Relaxed structures from a DFT study of LiNbO3 (R3c); LiNbO3-type structure, in uniaxial strain normal to (11-20)

They can include metastable forms, forms that only their symmetry keeps from distorting, and reference structures, such as a clean host or a free molecule. Many lattices were held, and may come from another functional.

The crystal (LiNbO3), relaxed in r2SCAN with its uniaxial tensile strain held at 1.2% and no other strain:
{"group": "Cc", "cell": {"a": 8.896, "b": 5.198, "c": 5.496, "beta": 122.65}, "sites": [["Li", "4a", 0.0317, 0.2506, 0.8451], ["Nb", "4a", 0.2489, 0.2513, 0.5002], ["O", "4a", 0.1655, 0.0559, 0.6908], ["O", "4a", 0.29, 0.4307, 0.1886], ["O", "4a", 0.485, 0.1264, 0.6882]]}

The crystal (LiNbO3), relaxed in r2SCAN with its uniaxial tensile strain held at 3% and no other strain:
{"group": "Cc", "cell": {"a": 8.896, "b": 5.29, "c": 5.496, "beta": 122.65}, "sites": [["Li", "4a", 0.0313, 0.2511, 0.8445], ["Nb", "4a", 0.2472, 0.2533, 0.5007], ["O", "4a", 0.1687, 0.0566, 0.6938], ["O", "4a", 0.2885, 0.4339, 0.1879], ["O", "4a", 0.4853, 0.1326, 0.6861]]}

The crystal (LiNbO3), relaxed in r2SCAN with its uniaxial tensile strain held at 6% and no other strain:
{"group": "Cc", "cell": {"a": 8.896, "b": 5.445, "c": 5.496, "beta": 122.65}, "sites": [["Li", "4a", 0.0318, 0.2489, 0.8465], ["Nb", "4a", 0.2447, 0.2566, 0.5015], ["O", "4a", 0.1735, 0.0585, 0.6979], ["O", "4a", 0.2854, 0.4388, 0.1853], ["O", "4a", 0.4856, 0.144, 0.6819]]}

The crystal (LiNbO3), relaxed in r2SCAN with its uniaxial tensile strain held at 9% and no other strain:
{"group": "Cc", "cell": {"a": 8.896, "b": 5.599, "c": 5.496, "beta": 122.65}, "sites": [["Li", "4a", 0.0349, 0.218, 0.8584], ["Nb", "4a", 0.2419, 0.2616, 0.5005], ["O", "4a", 0.1772, 0.06, 0.6981], ["O", "4a", 0.2815, 0.4429, 0.1824], ["O", "4a", 0.4855, 0.1629, 0.6735]]}

The crystal (LiNbO3), relaxed in r2SCAN with its uniaxial tensile strain held at 12% and no other strain:
{"group": "Cc", "cell": {"a": 8.896, "b": 5.753, "c": 5.496, "beta": 122.65}, "sites": [["Li", "4a", 0.0359, 0.1884, 0.866], ["Nb", "4a", 0.2403, 0.2663, 0.5005], ["O", "4a", 0.1803, 0.0634, 0.698], ["O", "4a", 0.2786, 0.4483, 0.1823], ["O", "4a", 0.4858, 0.1797, 0.6662]]}

The crystal (LiNbO3), relaxed in r2SCAN with its uniaxial tensile strain held at 8.07% and no other strain:
{"group": "Cc", "cell": {"a": 8.896, "b": 5.551, "c": 5.496, "beta": 122.65}, "sites": [["Li", "4a", 0.0345, 0.2281, 0.8554], ["Nb", "4a", 0.2427, 0.26, 0.5008], ["O", "4a", 0.1757, 0.059, 0.6974], ["O", "4a", 0.2828, 0.4418, 0.1834], ["O", "4a", 0.4853, 0.1566, 0.6759]]}

The crystal (LiNbO3), relaxed in r2SCAN with its uniaxial tensile strain held at 7.5% and no other strain:
{"group": "Cc", "cell": {"a": 8.896, "b": 5.522, "c": 5.496, "beta": 122.65}, "sites": [["Li", "4a", 0.0339, 0.2362, 0.8527], ["Nb", "4a", 0.2432, 0.2589, 0.501], ["O", "4a", 0.1751, 0.0588, 0.6977], ["O", "4a", 0.2835, 0.441, 0.1839], ["O", "4a", 0.4854, 0.1526, 0.6777]]}

The crystal (LiNbO3), relaxed in PBEsol with its uniaxial tensile strain held at 1.2% and no other strain:
{"group": "Cc", "cell": {"a": 8.895, "b": 5.197, "c": 5.48, "beta": 122.75}, "sites": [["Li", "4a", 0.0314, 0.2506, 0.8437], ["Nb", "4a", 0.248, 0.2513, 0.4978], ["O", "4a", 0.1668, 0.0544, 0.692], ["O", "4a", 0.2893, 0.4314, 0.19], ["O", "4a", 0.4855, 0.1283, 0.6895]]}

The crystal (LiNbO3), relaxed in PBEsol with its uniaxial tensile strain held at 3% and no other strain:
{"group": "Cc", "cell": {"a": 8.895, "b": 5.289, "c": 5.48, "beta": 122.75}, "sites": [["Li", "4a", 0.0308, 0.2522, 0.8428], ["Nb", "4a", 0.2463, 0.2533, 0.4985], ["O", "4a", 0.1703, 0.0549, 0.6954], ["O", "4a", 0.2878, 0.4344, 0.1889], ["O", "4a", 0.4858, 0.1343, 0.6875]]}

The crystal (LiNbO3), relaxed in PBEsol with its uniaxial tensile strain held at 6% and no other strain:
{"group": "Cc", "cell": {"a": 8.895, "b": 5.443, "c": 5.48, "beta": 122.75}, "sites": [["Li", "4a", 0.0314, 0.2448, 0.8454], ["Nb", "4a", 0.2436, 0.2569, 0.4991], ["O", "4a", 0.1751, 0.0567, 0.6993], ["O", "4a", 0.285, 0.4394, 0.1871], ["O", "4a", 0.4859, 0.1467, 0.682]]}

The crystal (LiNbO3), relaxed in PBEsol with its uniaxial tensile strain held at 9% and no other strain:
{"group": "Cc", "cell": {"a": 8.895, "b": 5.598, "c": 5.48, "beta": 122.75}, "sites": [["Li", "4a", 0.0357, 0.2131, 0.8592], ["Nb", "4a", 0.2409, 0.2615, 0.4982], ["O", "4a", 0.1788, 0.0575, 0.6991], ["O", "4a", 0.2801, 0.4439, 0.1835], ["O", "4a", 0.4855, 0.1659, 0.6731]]}

The crystal (LiNbO3), relaxed in PBEsol with its uniaxial tensile strain held at 12% and no other strain:
{"group": "Cc", "cell": {"a": 8.895, "b": 5.752, "c": 5.48, "beta": 122.75}, "sites": [["Li", "4a", 0.0364, 0.1874, 0.8651], ["Nb", "4a", 0.2395, 0.2654, 0.4985], ["O", "4a", 0.1826, 0.0604, 0.6998], ["O", "4a", 0.2765, 0.4499, 0.1832], ["O", "4a", 0.4859, 0.1821, 0.6663]]}

The crystal (LiNbO3), relaxed in PBEsol with its uniaxial tensile strain held at 15% and no other strain:
{"group": "Cc", "cell": {"a": 8.895, "b": 5.906, "c": 5.48, "beta": 122.75}, "sites": [["Li", "4a", 0.0347, 0.1653, 0.8656], ["Nb", "4a", 0.2394, 0.2687, 0.5], ["O", "4a", 0.1849, 0.0653, 0.6997], ["O", "4a", 0.275, 0.4574, 0.1868], ["O", "4a", 0.4869, 0.1944, 0.6609]]}

The crystal (LiNbO3), relaxed in PBEsol with its uniaxial tensile strain held at 8.04% and no other strain:
{"group": "Cc", "cell": {"a": 8.895, "b": 5.548, "c": 5.48, "beta": 122.75}, "sites": [["Li", "4a", 0.0345, 0.2234, 0.8554], ["Nb", "4a", 0.2416, 0.26, 0.4983], ["O", "4a", 0.1776, 0.0567, 0.6989], ["O", "4a", 0.2817, 0.4425, 0.1846], ["O", "4a", 0.4856, 0.1597, 0.6758]]}

The crystal (LiNbO3), relaxed in PBEsol with its uniaxial tensile strain held at 7.5% and no other strain:
{"group": "Cc", "cell": {"a": 8.895, "b": 5.521, "c": 5.48, "beta": 122.75}, "sites": [["Li", "4a", 0.0336, 0.2304, 0.8532], ["Nb", "4a", 0.2421, 0.259, 0.4985], ["O", "4a", 0.1768, 0.0561, 0.6984], ["O", "4a", 0.2827, 0.4418, 0.1853], ["O", "4a", 0.4857, 0.1556, 0.6776]]}

The crystal (LiNbO3), relaxed in RPBE with its uniaxial tensile strain held at 1.2% and no other strain:
{"group": "Cc", "cell": {"a": 9.094, "b": 5.314, "c": 5.616, "beta": 122.67}, "sites": [["Li", "4a", 0.0324, 0.2503, 0.8471], ["Nb", "4a", 0.2502, 0.2514, 0.5042], ["O", "4a", 0.1694, 0.0556, 0.6893], ["O", "4a", 0.2862, 0.4366, 0.1862], ["O", "4a", 0.4828, 0.1346, 0.6862]]}

The crystal (LiNbO3), relaxed in RPBE with its uniaxial tensile strain held at 3% and no other strain:
{"group": "Cc", "cell": {"a": 9.094, "b": 5.408, "c": 5.616, "beta": 122.67}, "sites": [["Li", "4a", 0.0331, 0.2499, 0.8498], ["Nb", "4a", 0.2486, 0.2537, 0.5045], ["O", "4a", 0.1722, 0.0571, 0.6917], ["O", "4a", 0.2841, 0.4392, 0.184], ["O", "4a", 0.483, 0.1419, 0.6831]]}

The crystal (LiNbO3), relaxed in RPBE with its uniaxial tensile strain held at 6% and no other strain:
{"group": "Cc", "cell": {"a": 9.094, "b": 5.566, "c": 5.616, "beta": 122.67}, "sites": [["Li", "4a", 0.0384, 0.2271, 0.8628], ["Nb", "4a", 0.2452, 0.2592, 0.5031], ["O", "4a", 0.1762, 0.0599, 0.6932], ["O", "4a", 0.2784, 0.4421, 0.1784], ["O", "4a", 0.4827, 0.1611, 0.6754]]}

The crystal (LiNbO3), relaxed in RPBE with its uniaxial tensile strain held at 4.5% and no other strain:
{"group": "Cc", "cell": {"a": 9.094, "b": 5.487, "c": 5.616, "beta": 122.67}, "sites": [["Li", "4a", 0.035, 0.2428, 0.8546], ["Nb", "4a", 0.247, 0.256, 0.5042], ["O", "4a", 0.1743, 0.0586, 0.693], ["O", "4a", 0.2817, 0.4409, 0.1815], ["O", "4a", 0.483, 0.1501, 0.6797]]}

The crystal (LiNbO3), relaxed in RPBE with its uniaxial tensile strain held at 5.25% and no other strain:
{"group": "Cc", "cell": {"a": 9.094, "b": 5.526, "c": 5.616, "beta": 122.67}, "sites": [["Li", "4a", 0.0356, 0.2351, 0.8575], ["Nb", "4a", 0.2462, 0.2576, 0.5038], ["O", "4a", 0.1754, 0.0592, 0.6932], ["O", "4a", 0.2807, 0.4415, 0.1805], ["O", "4a", 0.4831, 0.1552, 0.6779]]}

The crystal (LiNbO3), relaxed in RPBE with its uniaxial tensile strain held at 9% and no other strain:
{"group": "Cc", "cell": {"a": 9.094, "b": 5.723, "c": 5.616, "beta": 122.67}, "sites": [["Li", "4a", 0.0388, 0.1955, 0.8702], ["Nb", "4a", 0.2429, 0.2657, 0.5025], ["O", "4a", 0.1807, 0.0651, 0.695], ["O", "4a", 0.275, 0.4452, 0.1764], ["O", "4a", 0.4836, 0.1809, 0.6688]]}
